Relaxed structures: amorphous SiO2/HfO2 with an oxide layer of 50% Gd and 50% Sn

Each slab has the added oxide between SiO2 below and HfO2 above. Learned potentials melted, quenched and relaxed it. DFT then relaxed only its middle, for up to 12 steps.

A slab (Gd4Hf24O110Si24Sn4), relaxed in r2SCAN:
166
Lattice="10.5 0 0 0 10.5 0 0 0 30" pbc="T T F"
O 10.183 8.895 5.458
O 0.717 1.18 5.681
O 9.416 6.224 5.729
O 10.373 3.712 5.807
O 7.665 4.291 6.078
O 4.187 0.811 6.176
O 5.076 3.48 6.221
Si 9.2 7.764 6.224
Si 0.645 10.102 6.153
O 7.568 8.087 6.277
O 2.205 9.547 6.309
O 2.51 2.918 6.358
Si 9.216 4.729 6.383
Si 0.905 2.618 6.484
O 4.89 8.663 6.631
Si 3.995 2.358 6.75
Si 6.223 4.49 6.826
O 5.842 6.102 6.788
Si 3.746 9.859 6.849
Si 6.169 7.696 7.086
O 10.27 10.38 7.486
O 9.73 7.758 7.759
O 9.373 4.705 8.013
O 0.59 2.769 8.104
O 4.166 2.169 8.37
O 6.368 3.982 8.354
Si 9.988 9.17 8.5
O 3.679 10.112 8.469
O 6.127 0.39 8.651
O 6.428 7.874 8.71
Si 10.389 3.931 9.025
Si 4.596 0.791 9.132
O 0.977 9.071 9.12
O 8.571 9.499 9.177
O 1.062 4.91 9.54
O 7.87 5.817 9.495
Si 7.4 0.043 9.684
Si 6.673 4.723 9.749
O 8.161 1.427 10.028
Si 6.886 7.011 10.015
O 5.671 5.905 10.345
O 9.706 3.344 10.383
O 4.27 0.799 10.704
O 1.919 7.143 10.718
Si 1.264 8.612 10.662
O 7.045 3.62 10.853
Si 1.05 5.774 10.907
Si 8.353 2.676 11.009
O 6.779 10.04 11.047
O 10.007 6.127 11.244
O 7.679 7.57 11.354
O 10.334 8.537 11.446
O 2.22 9.751 11.364
Si 3.799 10.082 11.685
Sn 1.285 1.874 11.761
O 4.645 8.76 11.788
O 10.24 0.592 11.964
O 1.754 4.851 12.023
Si 9.243 7.389 12.013
O 8.544 2.557 12.618
Gd 6.411 9.255 13.006
O 3.819 0.376 13.161
O 3.897 3.826 13.23
O 8.726 9.067 13.174
Si 9.94 10.176 13.248
O 6.691 0.914 13.425
Si 2.643 4.807 13.381
O 9.152 6.686 13.493
O 3.038 6.315 13.783
O 1.535 1.577 13.924
Si 8.028 1.702 13.913
O 0.716 9.435 13.921
Gd 5.026 2.328 14.22
O 9.265 0.723 14.403
O 1.605 4.181 14.497
Sn 2.425 10.174 14.52
O 3.697 8.653 14.779
O 7.461 2.578 15.149
Sn 8.614 7.672 15.108
Si 1.649 2.711 15.157
Si 3.272 7.12 15.174
O 6.977 8.873 15.34
O 3.212 2.421 15.636
O 7.714 6.121 15.927
O 5.295 0.826 16.025
O 4.483 6.453 16.001
O 1.865 7.069 15.958
O 0.611 2.4 16.319
O 9.919 8.545 16.27
O 2.176 0.017 16.45
O 5.717 3.86 16.698
Gd 10.186 0.493 16.878
Hf 6.098 5.846 16.907
O 7.903 0.479 17.103
Hf 6.712 2.224 17.083
Hf 6.383 9.745 17.102
Hf 3.568 1.319 17.345
Sn 0.928 7.788 17.494
O 6.21 7.811 17.796
O 5.446 0.999 18.3
O 0.317 9.465 18.402
O 0.012 6.385 18.524
O 3.275 2.808 18.586
O 2.608 7.83 18.725
O 2.96 0.284 19.017
O 7.142 2.633 19.044
O 6.434 5.654 18.956
O 10.017 1.19 19.103
O 6.644 9.654 19.307
Hf 6.489 7.743 19.796
Gd 3.116 6.065 20.137
Hf 6.393 0.965 20.226
O 8.66 8.173 20.181
Hf 2.836 9.209 20.211
Hf 10.033 9.776 20.179
O 4.55 7.989 20.349
Hf 3.184 1.909 20.37
Hf 6.555 4.211 20.353
Hf 10.089 6.64 20.415
O 5.141 2.68 20.571
O 1.46 2.921 20.632
Hf 10.124 2.347 20.654
O 8.551 3.58 20.66
O 0.897 8.261 20.656
O 1.317 0.22 20.986
O 4.578 0.208 20.957
O 8.386 0.472 20.962
O 4.92 5.283 21.002
O 1.193 5.543 20.983
O 8.232 5.655 20.953
O 3.052 1.574 22.57
O 6.552 1.571 22.571
O 10.058 1.576 22.572
O 3.051 6.823 22.569
O 6.555 6.82 22.567
O 10.063 6.825 22.57
O 3.049 4.296 22.767
O 6.551 4.293 22.764
O 10.053 4.296 22.764
O 3.053 9.546 22.77
O 6.552 9.543 22.764
O 10.055 9.546 22.769
Hf 4.8 5.408 23.049
Hf 1.304 0.161 23.056
Hf 4.802 0.16 23.055
Hf 8.302 0.158 23.056
Hf 1.301 5.413 23.053
Hf 8.301 5.408 23.051
Hf 3.048 2.823 24.156
Hf 6.549 2.822 24.155
Hf 10.052 2.825 24.156
Hf 3.053 8.072 24.156
Hf 6.552 8.07 24.153
Hf 10.055 8.074 24.158
O 1.302 1.531 24.529
O 4.8 1.526 24.529
O 8.298 1.527 24.527
O 1.302 6.779 24.529
O 4.803 6.775 24.522
O 8.303 6.777 24.522
O 1.298 3.973 24.582
O 4.801 3.968 24.577
O 8.3 3.969 24.578
O 1.304 9.222 24.586
O 4.804 9.216 24.581
O 8.301 9.218 24.581

A slab (Gd4Hf24O110Si24Sn4), relaxed in r2SCAN:
166
Lattice="10.5 0 0 0 10.5 0 0 0 29" pbc="T T F"
O 1.71 0.561 5.061
O 2.025 3.406 5.189
O 9.518 6.581 5.441
O 8.828 3.955 5.5
O 2.77 6.049 5.451
O 10.242 9.147 5.535
O 4.935 7.755 5.564
O 2.35 8.626 5.569
Si 1.447 2 5.782
O 10.325 1.927 5.905
Si 1.227 9.735 5.905
O 7.623 1.511 6.01
Si 3.375 7.465 6.02
O 7.717 8.217 6.116
Si 2.111 4.739 6.165
Si 9.323 7.994 6.223
Si 8.882 2.516 6.277
Si 9.522 5.212 6.284
Si 6.15 8.318 6.536
O 5.924 9.937 6.628
O 0.576 4.932 6.663
Si 6.875 0.625 7.176
O 2.175 1.933 7.24
O 3.033 4.495 7.461
O 1.116 10.161 7.494
O 3.365 7.484 7.645
O 8.635 5.38 7.651
O 9.944 7.774 7.73
O 8.842 2.826 7.875
O 5.944 7.46 7.916
O 8.086 10.448 8.021
O 5.98 1.523 8.168
Si 1.67 0.915 8.392
Si 8.258 4.146 8.627
Si 4.543 7.228 8.734
Si 0.275 8.751 8.712
O 6.67 3.954 8.85
Si 3.377 4.43 9.031
O 2.818 0.079 9.182
Si 5.779 2.671 9.304
O 4.248 3.109 9.264
O 0.828 1.813 9.401
O 4.257 5.769 9.377
O 1.602 8.27 9.395
O 9.92 9.725 9.591
Si 8.408 10.363 9.632
O 4.268 8.408 9.792
O 2.027 4.194 9.877
O 8.889 4.466 10.055
Si 2.866 9.188 10.05
O 8.463 1.271 10.406
O 7.389 9.384 10.42
Si 1.385 2.852 10.604
O 6.103 2.155 10.791
O 0.14 3.336 11.476
Si 7.455 1.799 11.637
O 2.382 2.087 11.571
Si 9.278 4.187 11.63
O 2.654 9.338 11.576
Si 7.437 9.335 12.091
O 8.117 3.158 12.227
O 9.473 5.547 12.421
O 7.179 0.432 12.508
O 8.862 8.756 12.467
O 6.191 8.555 12.782
O 0.982 7.869 13.002
O 5.58 5.81 13.146
Si 1.891 9.233 13.064
O 1.046 0.08 13.182
Sn 1.679 1.966 13.491
Sn 9.576 7.221 13.524
Si 6.165 7.187 13.8
O 2.523 3.781 13.945
O 5.894 2.314 14.022
Gd 3.472 5.694 13.958
O 3.212 9.222 14.024
O 10.369 2.393 14.08
Gd 5.015 0.423 14.181
O 7.686 6.881 14.235
O 3.112 1.429 14.847
Gd 6.591 4.093 14.843
O 5.08 7.506 14.955
O 2.346 6.975 15.302
O 10.13 7.201 15.398
O 4.433 4.601 15.612
O 8.674 4.233 15.729
Sn 9.89 2.605 15.961
Hf 3.129 3.11 16.046
O 8.56 1.105 16.129
Si 1.034 7.567 16.075
Hf 3.632 8.589 16.052
O 5.042 10.069 16.16
O 1.241 3.612 16.311
O 1.463 9.144 16.259
O 6.506 3.889 17.164
O 3.606 1.785 17.631
O 1.204 6.969 17.558
O 3.966 7.304 17.561
O 10.497 1.168 17.734
Hf 8.233 4.814 17.696
Hf 8.443 0.186 17.87
O 9.932 3.54 17.851
O 3.024 4.268 17.912
Gd 4.971 5.336 17.858
O 6.97 6.399 17.953
O 3.228 9.636 17.97
O 6.69 1.336 18.062
Hf 1.074 4.906 18.119
Hf 5.125 0.01 18.229
O 6.973 9.324 18.161
Hf 1.264 10.152 18.209
O 9.891 9.187 18.258
O 9.791 5.887 18.387
Hf 3.227 2.717 19.409
Hf 10.361 7.524 19.4
Hf 6.653 7.727 19.414
Hf 3.327 7.926 19.424
Hf 10.245 2.346 19.458
Sn 6.529 2.677 19.503
O 8.165 3.763 19.491
O 1.329 3.623 19.646
O 4.925 3.818 19.593
O 1.5 8.856 19.685
O 4.982 9.069 19.672
O 8.667 1.034 19.784
O 1.507 1.106 19.791
O 4.863 1.257 19.902
O 1.56 6.294 19.868
O 4.957 6.541 19.882
O 8.461 7.141 20.017
O 3.224 2.352 21.54
O 6.725 2.359 21.545
O 10.218 2.356 21.534
O 3.233 7.6 21.535
O 6.74 7.607 21.539
O 10.223 7.602 21.53
O 3.23 5.073 21.736
O 6.729 5.079 21.742
O 10.228 5.073 21.732
O 3.231 10.325 21.727
O 6.73 10.329 21.734
O 10.226 10.328 21.724
Hf 1.477 0.94 22.013
Hf 4.98 0.943 22.026
Hf 8.477 0.947 22.019
Hf 1.479 6.186 22.017
Hf 4.98 6.191 22.024
Hf 8.482 6.195 22.021
Hf 3.225 3.602 23.127
Hf 6.726 3.609 23.132
Hf 10.225 3.603 23.123
Hf 3.231 8.854 23.118
Hf 6.735 8.857 23.124
Hf 10.229 8.855 23.114
O 1.47 2.306 23.488
O 4.972 2.309 23.501
O 8.478 2.314 23.497
O 1.479 7.559 23.483
O 4.985 7.559 23.494
O 8.489 7.563 23.496
O 1.48 10 23.538
O 4.98 10 23.548
O 8.482 10.007 23.546
O 1.476 4.75 23.551
O 4.974 4.752 23.556
O 8.479 4.757 23.552

A slab (Gd4Hf24O110Si24Sn4), relaxed in r2SCAN:
166
Lattice="10.5 0 0 0 10.5 0 0 0 30" pbc="T T F"
O 8.546 9.016 5.467
O 9.991 1.163 5.664
O 8.214 6.169 5.696
O 1.482 3.083 6.092
O 9.409 3.753 6.109
Si 7.879 7.685 6.23
Si 9.007 10.452 6.218
O 6.736 4.058 6.292
O 7.59 0.715 6.435
O 2.165 5.665 6.375
O 6.249 7.796 6.385
Si 10.462 2.546 6.453
Si 8.198 4.75 6.539
O 4.088 3.887 6.713
O 3.49 7.952 6.679
Si 2.477 4.132 6.86
O 5.176 10.099 6.901
Si 4.969 8.501 7.123
Si 5.566 3.624 7.341
Si 2.273 7.023 7.274
O 0.841 7.789 7.323
Si 6.334 0.602 7.453
O 9.816 9.944 7.543
O 5.664 2.043 7.653
O 8.616 7.689 7.668
O 10.492 2.224 8.035
Si 10.016 8.405 8.044
O 8.33 4.993 8.156
O 2.137 4.033 8.445
O 5.89 4.426 8.74
O 4.992 8.235 8.712
O 6.987 0.029 8.818
O 2.608 6.528 8.799
Si 7.31 4.896 9.42
Si 10.278 1.86 9.579
Si 2.292 5.175 9.575
O 8.662 1.9 9.675
O 10.261 8.447 9.655
O 6.873 6.447 9.881
O 0.35 0.455 10.144
Si 5.721 7.622 10.059
O 0.897 5.488 10.35
Si 7.064 10.29 10.414
O 0.3 3.009 10.59
O 7.55 3.925 10.692
O 3.365 4.634 10.651
O 6.257 8.968 10.796
Si 10.108 9.63 10.779
O 8.552 10.002 10.92
Si 7.824 2.328 10.976
O 6.592 1.25 11.078
O 4.591 7.122 11.107
Si 0.429 4.376 11.42
Si 3.2 4.366 12.249
O 9.687 4.965 12.259
O 0.12 9.205 12.256
O 8.661 2.167 12.358
O 1.591 4.2 12.538
Si 4.509 7.055 12.726
O 4.04 3.205 12.849
O 3.366 5.867 12.986
Sn 8.67 3.786 13.445
O 3.772 8.383 13.389
O 5.851 6.72 13.471
O 5.927 10.112 13.622
O 6.793 3.931 13.727
Gd 5.515 2.004 13.947
Si 10.337 9.528 13.876
O 8.84 10.059 14.135
Si 4.561 9.525 14.291
O 0.895 0.143 14.367
Gd 1.516 6.432 14.414
O 3.636 0.278 14.716
O 0.138 8.132 14.738
O 8.993 4.627 15.191
Gd 6.801 5.841 15.165
O 1.137 4.444 15.26
Sn 7.262 9.717 15.295
O 7.997 7.69 15.44
O 5.257 8.758 15.593
O 5.103 3.241 15.688
O 6.593 1.095 15.752
O 3.034 6.475 15.879
Hf 1.95 0.321 16.015
Si 10.311 4.478 16.218
Gd 3.267 4.162 16.438
O 2.085 2.178 16.686
Hf 9.512 8.066 16.827
O 10.414 5.975 16.884
O 5.504 6.115 16.93
Sn 4.173 7.719 17.004
O 2.91 9.328 16.972
O 0.369 9.734 17.045
O 10.11 3.176 17.143
O 7.952 9.514 17.236
Hf 5.963 2.452 17.374
O 7.234 4.203 18.058
O 5.037 0.817 18.23
O 4.554 3.619 18.186
O 7.525 1.502 18.293
O 8.321 7.133 18.257
O 2.2 4.33 18.399
O 5.606 8.212 18.483
Hf 1.171 2.531 18.622
O 0.212 7.717 18.622
Sn 6.609 6.093 18.715
O 2.935 7.566 18.686
Hf 1.586 9.234 18.727
Hf 6.628 10.163 18.728
O 2.119 0.692 18.751
Hf 8.601 3.07 19.142
Hf 0.947 5.778 19.212
O 10.405 4.029 19.434
O 9.962 1.463 19.588
O 4.938 5.969 19.862
Hf 3.808 4.18 20.027
Hf 3.869 0.927 20.07
Hf 9.175 7.651 20.144
Hf 4.253 7.985 20.218
O 5.237 9.805 20.315
O 7.994 9.907 20.31
O 2.34 2.595 20.397
O 10.426 9.548 20.385
O 4.865 2.526 20.461
O 7.546 6.413 20.501
O 2.703 9.396 20.488
Si 9.411 0.302 20.571
O 2.436 5.826 20.556
O 7.707 2.569 20.681
O 10.304 6.258 20.68
O 3.666 0.799 22.18
O 8.918 0.802 22.189
O 3.665 4.303 22.182
O 8.915 4.305 22.189
O 3.667 7.802 22.181
O 8.918 7.801 22.188
O 1.138 0.807 22.38
O 6.39 0.809 22.38
O 1.137 4.306 22.377
O 6.389 4.308 22.38
O 1.139 7.805 22.379
O 6.391 7.808 22.382
Hf 2.252 2.557 22.665
Hf 7.504 2.557 22.672
Hf 2.253 6.056 22.665
Hf 7.505 6.057 22.674
Hf 2.255 9.556 22.666
Hf 7.506 9.557 22.673
Hf 4.917 0.805 23.766
Hf 10.17 0.806 23.772
Hf 4.918 4.306 23.766
Hf 10.17 4.306 23.771
Hf 4.918 7.806 23.767
Hf 10.17 7.805 23.771
O 3.623 2.554 24.136
O 8.874 2.558 24.145
O 3.625 6.058 24.137
O 8.875 6.058 24.147
O 3.624 9.554 24.138
O 8.876 9.553 24.146
O 0.816 2.557 24.193
O 6.064 2.557 24.194
O 0.818 6.055 24.192
O 6.064 6.056 24.194
O 0.816 9.557 24.192
O 6.064 9.559 24.193

A slab (Gd4Hf24O110Si24Sn4), relaxed in r2SCAN:
166
Lattice="10.5 0 0 0 10.5 0 0 0 29" pbc="T T F"
O 1.194 2.421 5.107
O 9.444 0.815 5.467
O 3.773 2.955 5.532
O 1.853 4.984 5.49
O 1.628 7.661 5.585
O 5.391 8.342 5.741
Si 2.246 3.444 5.825
O 3.962 6.274 5.811
O 7.312 9.922 5.766
O 5.031 0.62 5.881
Si 0.433 1.247 5.929
O 1.341 10.381 5.886
O 9.752 8.802 6.056
Si 2.404 6.354 6.18
O 6.418 5.698 6.312
Si 0.856 8.887 6.323
Si 8.786 10.09 6.319
Si 4.861 2.137 6.439
Si 5.823 9.786 6.355
O 6.269 3.005 6.451
Si 5.295 6.881 6.455
Si 6.443 4.4 7.304
O 0.125 1.775 7.432
O 2.088 3.343 7.424
O 2.34 6.485 7.809
O 1.108 8.76 7.921
O 8.699 10.322 7.934
O 4.353 1.982 7.991
O 5.719 9.681 7.983
O 5.27 7.155 8.057
O 5.158 4.375 8.3
O 7.704 4.504 8.335
Si 0.986 2.712 8.412
Si 1.553 7.498 8.822
Si 5.941 8.342 8.912
Si 4.754 3.044 9.123
O 0.121 3.906 9.06
O 7.523 8.324 9.247
O 0.359 6.613 9.381
Si 8.499 9.638 9.387
O 1.62 1.801 9.587
O 6.049 2.318 9.748
O 2.542 8.276 9.806
Si 7.806 4.358 10.011
Si 0.045 5.183 10.058
O 3.614 3.327 10.21
O 9.821 9.191 10.22
O 7.731 0.247 10.296
O 5.105 8.379 10.334
O 9.003 5.329 10.461
O 8.245 2.873 10.636
O 3.878 0.772 10.685
Si 7.144 1.683 10.718
Si 2.788 1.994 10.711
O 6.515 4.848 10.907
Si 3.617 8.053 10.969
O 0.996 5.112 11.38
O 3.232 6.562 11.497
Si 10.115 8.736 11.767
O 0.845 7.696 11.926
Si 1.755 6.342 12.141
O 6.409 1.286 12.157
O 2.198 2.148 12.169
O 3.431 9.061 12.235
Sn 4.796 10.499 12.248
O 8.775 7.972 12.337
Si 6.434 5.023 12.547
O 10.294 10.075 12.7
O 5.67 6.42 12.905
O 7.948 5.075 13.141
O 6.107 9.122 13.053
O 5.769 3.738 13.289
Gd 1.395 0.906 13.63
O 1.91 6.134 13.705
O 8.179 1.558 13.89
Sn 8.883 6.596 13.896
Si 5.802 7.691 13.905
Gd 8.165 9.762 13.911
O 4.491 0.918 14.043
Hf 6.289 2.12 14.261
O 7.253 7.554 14.702
O 9.752 8.249 14.667
O 0.442 2.309 14.866
O 10.18 5.483 14.89
O 4.633 7.964 14.939
Si 1.268 5.807 15.153
Sn 9.162 2.185 15.544
O 1.889 10.095 15.546
O 6.546 0.178 15.633
O 7.265 3.074 15.844
Gd 4.346 9.901 15.82
O 2.139 4.708 15.885
O 9.195 0.062 16.04
Hf 0.254 9.136 16.023
O 1.343 7.245 16.08
Hf 7.467 10.316 17.442
O 9.198 2.533 17.499
O 3.902 0.802 17.593
O 8.586 8.469 17.635
O 6.037 8.829 17.739
Gd 1.957 3.67 17.755
O 8.449 5.355 17.842
O 6.019 5.205 17.868
O 1.1 1.584 17.994
O 6.551 1.613 18.031
Hf 7.381 3.54 18.01
O 0.571 5.427 17.957
O 0.699 8.951 17.971
Sn 1.804 7.045 18.072
O 3.215 8.587 18.144
Hf 7.29 6.953 18.212
Hf 2.193 10.475 18.455
O 3.183 5.795 18.631
O 8.83 0.129 19.037
O 3.767 3.26 18.97
Hf 4.912 1.609 19.283
Hf 10.039 1.846 19.321
Hf 4.768 4.997 19.387
Hf 9.786 5.214 19.428
Hf 9.749 8.818 19.439
Hf 4.82 8.905 19.425
O 8.688 3.473 19.621
O 8.6 7.052 19.734
O 6.094 3.428 19.835
O 0.722 3.544 19.831
O 5.808 7.039 19.762
O 0.735 7.171 19.842
O 3.531 0.035 19.912
O 6.081 10.394 19.871
O 0.716 10.479 19.94
O 4.847 1.752 21.504
O 10.097 1.753 21.503
O 4.846 5.255 21.503
O 10.096 5.255 21.501
O 4.846 8.752 21.502
O 10.096 8.755 21.501
O 2.125 1.746 21.699
O 7.374 1.747 21.7
O 2.124 5.245 21.698
O 7.375 5.245 21.701
O 2.124 8.746 21.698
O 7.374 8.746 21.698
Hf 1.012 3.496 21.987
Hf 6.262 3.497 21.988
Hf 1.012 6.996 21.985
Hf 6.262 6.996 21.987
Hf 1.011 10.496 21.987
Hf 6.261 10.495 21.986
Hf 3.597 1.745 23.089
Hf 8.848 1.747 23.088
Hf 3.597 5.245 23.088
Hf 8.848 5.246 23.087
Hf 3.597 8.745 23.087
Hf 8.847 8.746 23.087
O 10.143 0.001 23.46
O 2.451 3.495 23.513
O 4.892 3.5 23.459
O 7.702 3.496 23.515
O 10.143 3.501 23.457
O 2.452 6.995 23.511
O 4.893 7.001 23.46
O 7.703 6.996 23.512
O 10.143 7.001 23.457
O 2.452 10.495 23.513
O 4.893 10.498 23.459
O 7.702 10.496 23.511

A slab (Gd4Hf24O110Si24Sn4), relaxed in r2SCAN:
166
Lattice="10.5 0 0 0 10.5 0 0 0 29" pbc="T T F"
O 4.05 3.231 5.07
O 6.595 4.036 5.142
O 1.349 4.02 5.322
O 7.47 6.649 5.333
O 6.12 1.372 5.479
O 5.039 7.69 5.488
O 3.249 5.728 5.552
Si 5.555 2.891 5.654
O 9.084 4.483 5.741
O 6.96 9.418 5.689
Si 2.902 4.169 5.802
Si 7.578 5.099 5.907
Si 6.583 7.89 5.969
O 8.576 0.774 6.161
Si 0.034 3.964 6.307
Si 3.808 7.034 6.317
Si 7.029 0.372 6.415
O 2.605 8.134 6.426
O 0.008 2.388 6.694
O 0.534 10.145 6.658
Si 9.966 0.881 6.971
O 5.448 2.96 7.261
Si 1.488 8.949 7.312
O 2.979 3.756 7.393
O 6.995 5.216 7.442
O 0.316 5.029 7.498
O 6.71 7.757 7.593
O 4.504 6.445 7.69
O 0.514 7.755 7.868
O 6.599 0.377 8.04
Si 4.164 3.02 8.218
Si 6.077 6.374 8.16
O 2.411 9.719 8.398
O 9.461 0.794 8.501
Si 0.559 6.25 8.509
O 3.743 1.508 8.626
Si 7.921 0.769 9.118
O 9.593 6.207 9.323
Si 2.781 0.444 9.365
O 7.435 2.299 9.487
O 1.734 6.141 9.61
O 4.846 3.479 9.666
O 6.01 6.415 9.752
O 1.501 1.204 10.019
Si 6.109 2.625 10.355
O 3.559 7.475 10.436
O 8.12 10.402 10.469
O 3.566 10.281 10.587
Si 5.129 7.335 10.799
O 5.769 8.862 10.826
Si 9.564 6.536 10.898
O 5.701 1.154 10.983
Si 2.071 7.1 11.092
O 0.388 7.433 11.187
Si 4.994 10.212 11.277
O 8.373 7.528 11.426
Si 1.123 1.385 11.594
O 6.426 3.501 11.65
O 0.039 2.598 11.691
O 9.603 5.137 11.736
Sn 8.825 9.36 11.992
O 0.313 10.448 12.052
O 2.39 5.841 12.196
O 5.254 6.543 12.163
O 2.16 8.409 12.289
O 2.4 1.572 12.538
Gd 4.598 4.614 12.463
Si 10.13 3.889 12.602
O 4.843 10.12 12.897
Si 1.071 9.255 13.111
O 7.662 10.291 13.416
Gd 6.94 2.238 13.456
O 0.866 4.29 13.563
O 10.037 8.74 13.61
O 8.989 3.414 13.656
Si 1.912 5.518 13.748
O 4.796 2.361 13.967
O 6.218 4.553 14.055
Hf 3.401 0.798 14.232
O 1.781 10.074 14.288
O 3.278 4.941 14.414
O 6.157 7.281 14.432
Sn 6.024 9.234 14.399
O 1.159 6.72 14.542
Si 6.717 5.856 14.886
O 8.364 5.871 15.13
O 4.651 10.188 15.396
O 7.792 2.143 15.497
Gd 9.148 0.174 15.632
O 2.807 2.019 15.698
Hf 10.087 7.031 15.703
Gd 4.432 3.605 15.781
Sn 9.158 3.642 15.755
O 7.373 9.206 15.879
O 10.486 2.089 16.022
O 0.08 5.053 16.308
O 5.991 5.405 16.321
O 0.095 8.991 16.278
Hf 1.557 1.979 17.281
O 2.807 3.954 17.527
O 2.734 0.107 17.604
O 8.241 4.184 17.591
O 8.368 0.024 17.696
O 0.253 7.083 17.66
O 8.178 7.265 17.706
O 2.656 7.187 17.77
Hf 1.406 9.018 17.869
Sn 6.978 9.054 17.871
Hf 1.318 5.356 18.049
Hf 6.816 5.729 18.097
O 0.443 0.534 18.195
O 4.789 2.244 18.302
O 5.69 7.505 18.284
O 0.483 3.373 18.407
O 5.653 10.118 18.804
Hf 3.98 0.427 19.126
O 5.181 5.211 19.112
Hf 3.955 7.14 19.243
Hf 9.393 0.164 19.342
Hf 3.884 3.655 19.274
Hf 9.271 3.809 19.309
Hf 9.461 7.256 19.321
O 0.151 8.892 19.446
O 10.498 5.517 19.562
O 2.702 5.473 19.748
O 3.013 8.969 19.686
O 2.718 2.016 19.804
O 8.52 1.99 19.765
O 7.994 5.518 19.794
O 8.094 8.944 19.761
O 4.004 0.238 21.421
O 9.252 0.239 21.414
O 4.001 3.735 21.421
O 9.251 3.736 21.416
O 3.999 7.233 21.415
O 9.248 7.234 21.41
O 1.474 0.238 21.615
O 6.721 0.234 21.611
O 1.471 3.736 21.615
O 6.72 3.733 21.614
O 1.467 7.236 21.604
O 6.719 7.235 21.604
Hf 2.588 1.987 21.905
Hf 7.836 1.985 21.898
Hf 2.585 5.487 21.899
Hf 7.835 5.485 21.893
Hf 2.585 8.985 21.897
Hf 7.835 8.984 21.891
Hf 5.249 0.232 23.006
Hf 10.498 0.234 23.002
Hf 5.248 3.734 23.007
Hf 10.496 3.735 23.004
Hf 5.248 7.233 22.999
Hf 10.496 7.235 22.996
O 1.141 1.986 23.429
O 3.95 1.988 23.385
O 6.393 1.982 23.425
O 9.199 1.987 23.376
O 1.14 5.488 23.423
O 3.949 5.488 23.377
O 6.393 5.486 23.421
O 9.197 5.49 23.372
O 1.142 8.982 23.421
O 3.951 8.983 23.371
O 6.394 8.981 23.421
O 9.2 8.986 23.366
